Relaxed surfaces of Hf3ZnN (Pm-3m)

Miller indices refer to the conventional cell with roughly a = 4.4 Å. A slab's termination, or an adsorbate's site, needn't be the most stable one. Unless it was free, the lattice is the bulk crystal's, which may come from another functional.

A (100) slab (12 Hf, 4 N and 4 Zn atoms), relaxed in r2SCAN with the first 10 atoms held:
20
Lattice="4.3689 0 0 0 4.3689 0 0 0 30.2911" pbc="T T F"
Zn 0 0 11.869
Hf 2.184 2.184 11.869
Hf 2.184 0 14.053
Hf 0 2.184 14.053
N 2.184 2.184 14.053
Zn 0 0 16.238
Hf 2.184 2.184 16.238
Hf 2.184 0 18.422
Hf 0 2.184 18.422
N 2.184 2.184 18.422
Hf 2.184 2.184 7.558
Zn 0 0 7.796
Hf 2.184 0 9.638
Hf 0 2.184 9.638
N 2.184 2.184 9.714
Zn 0 0 20.646
Hf 2.184 2.184 20.616
Hf 2.184 0 22.699
Hf 0 2.184 22.699
N 2.184 2.184 22.983

A (111) slab (36 Hf, 12 N and 12 Zn atoms), relaxed in r2SCAN with the first 22 atoms held:
60
Lattice="6.1785 0 0 0 10.7016 0 0 0 30.1343" pbc="T T F"
N 0 3.567 12.545
N 3.089 8.918 12.545
Hf 0 1.784 13.806
Zn 3.089 1.784 13.806
Hf 1.545 4.459 13.806
Hf 4.634 4.459 13.806
Zn 0 7.134 13.806
Hf 3.089 7.134 13.806
Hf 1.545 9.81 13.806
Hf 4.634 9.81 13.806
N 0 0 15.067
N 3.089 5.351 15.067
Hf 1.545 0.892 16.328
Hf 4.634 0.892 16.328
Zn 0 3.567 16.328
Hf 3.089 3.567 16.328
Hf 1.545 6.243 16.328
Hf 4.634 6.243 16.328
Hf 0 8.918 16.328
Zn 3.089 8.918 16.328
N 3.089 1.784 17.59
N 0 7.134 17.59
N 0 0.006 7.768
Hf 1.573 0.949 8.623
Hf 4.606 0.949 8.623
Hf 0 8.878 8.628
Hf 3.089 3.597 8.726
Hf 1.524 6.252 8.684
Hf 4.654 6.252 8.684
Zn 0 3.595 8.925
Zn 3.089 8.884 8.939
N 3.089 1.803 9.976
N 0 7.119 9.986
Hf 3.089 0 11.241
Zn 0 0.002 11.296
Hf 1.555 2.66 11.29
Hf 4.623 2.66 11.29
Hf 0 5.362 11.294
Zn 3.089 5.352 11.252
Hf 1.531 8.016 11.278
Hf 4.648 8.016 11.278
Hf 1.534 2.691 18.844
Hf 4.644 2.691 18.844
Zn 3.089 5.349 18.839
Hf 3.089 10.691 18.84
Zn 0 -0.001 18.882
Hf 0 5.351 18.893
Hf 1.559 8.036 18.856
Hf 4.62 8.036 18.856
N 3.089 8.933 20.149
N 0 3.548 20.158
Zn 3.089 1.756 21.209
Zn 0 7.168 21.196
Hf 0 1.754 21.409
Hf 1.516 4.402 21.511
Hf 4.662 4.402 21.511
Hf 3.089 7.174 21.506
Hf 1.565 9.801 21.451
Hf 4.613 9.801 21.451
N 3.089 5.345 22.366

A (110) slab (15 Hf, 5 N and 5 Zn atoms), relaxed in r2SCAN with the first 13 atoms held:
25
Lattice="4.3689 0 0 0 6.1785 0 0 0 30.4464" pbc="T T F"
Zn 0 0 12.134
Hf 0 3.089 12.134
N 2.184 3.089 12.134
Hf 2.184 1.545 13.679
Hf 2.184 4.634 13.679
Hf 0 0 15.223
N 2.184 0 15.223
Zn 0 3.089 15.223
Hf 2.184 1.545 16.768
Hf 2.184 4.634 16.768
Zn 0 0 18.312
Hf 0 3.089 18.312
N 2.184 3.089 18.312
Hf 2.184 1.694 7.902
N 2.184 6.087 8.882
Hf 0 6.011 9.049
Zn 0 2.831 9.269
Hf 2.184 4.407 10.338
Hf 2.184 1.333 10.744
Hf 2.184 1.333 19.702
Hf 2.184 4.407 20.109
Zn 0 2.831 21.177
Hf 0 6.011 21.398
N 2.184 6.087 21.564
Hf 2.184 1.694 22.544

A (310) slab (48 Hf, 16 N and 16 Zn atoms), relaxed in r2SCAN with the first 26 atoms held:
80
Lattice="8.7378 0 0 0 13.8157 0 0 0 26.0525" pbc="T T F"
Hf 0 0 11.645
N 2.184 0 11.645
Hf 4.369 0 11.645
N 6.553 0 11.645
Zn 0 6.908 11.645
Zn 4.369 6.908 11.645
Hf 2.184 4.835 12.335
Hf 6.553 4.835 12.335
Hf 2.184 11.743 12.335
Hf 6.553 11.743 12.335
Zn 0 2.763 13.026
Zn 4.369 2.763 13.026
Hf 0 9.671 13.026
N 2.184 9.671 13.026
Hf 4.369 9.671 13.026
N 6.553 9.671 13.026
Hf 2.184 0.691 13.717
Hf 6.553 0.691 13.717
Hf 2.184 7.599 13.717
Hf 6.553 7.599 13.717
Hf 0 5.526 14.408
N 2.184 5.526 14.408
Hf 4.369 5.526 14.408
N 6.553 5.526 14.408
Zn 0 12.434 14.408
Zn 4.369 12.434 14.408
Zn 0.028 5.022 7.631
Hf 8.7 11.766 7.776
N 1.921 12.118 7.84
Hf 2.171 3.298 8.309
Hf 6.595 3.283 8.297
Hf 2.714 10.294 8.307
Hf 6.143 10.332 8.534
N 2.259 8.236 8.747
N 6.557 8.244 8.767
Hf 0.034 8.71 8.769
Hf 4.413 7.724 8.872
Zn 0.011 1.424 9.17
Zn 4.373 1.608 9.174
Hf 1.762 6.201 9.35
Hf 7.021 6.185 9.33
Hf 2.262 13.328 9.445
Hf 6.564 13.359 9.473
Hf 4.379 4.559 10.009
N 2.207 4.2 10.229
N 6.551 4.193 10.214
Hf 0.01 3.942 10.394
Zn 8.607 11.014 10.454
Zn 4.331 11.099 10.503
Hf 2.319 2.129 11.041
Hf 6.422 2.122 11.028
Hf 6.51 8.799 11.007
Hf 2.238 8.866 10.965
Hf 2.053 3.404 15.025
Hf 6.688 3.397 15.011
Hf 2.141 10.543 15.045
Hf 6.607 10.476 15.088
Zn 8.7 8.243 15.549
Zn 4.238 8.328 15.599
Hf 4.379 1.584 15.659
N 2.182 1.333 15.838
N 6.576 1.327 15.824
Hf 0.01 0.967 16.044
Hf 2.195 5.983 16.58
Hf 6.63 6.014 16.607
Hf 6.131 13.141 16.703
Hf 2.652 13.157 16.722
Zn 0.004 3.918 16.878
Zn 4.379 4.102 16.883
Hf 0.044 11.618 17.18
Hf 4.403 10.632 17.283
N 2.188 11.098 17.286
N 6.628 11.105 17.306
Hf 1.775 9.01 17.518
Hf 6.54 2.228 17.744
Hf 7.083 9.048 17.746
Hf 2.226 2.243 17.756
N 6.29 7.224 18.212
Hf 4.332 7.575 18.276
Zn 4.397 0.505 18.422
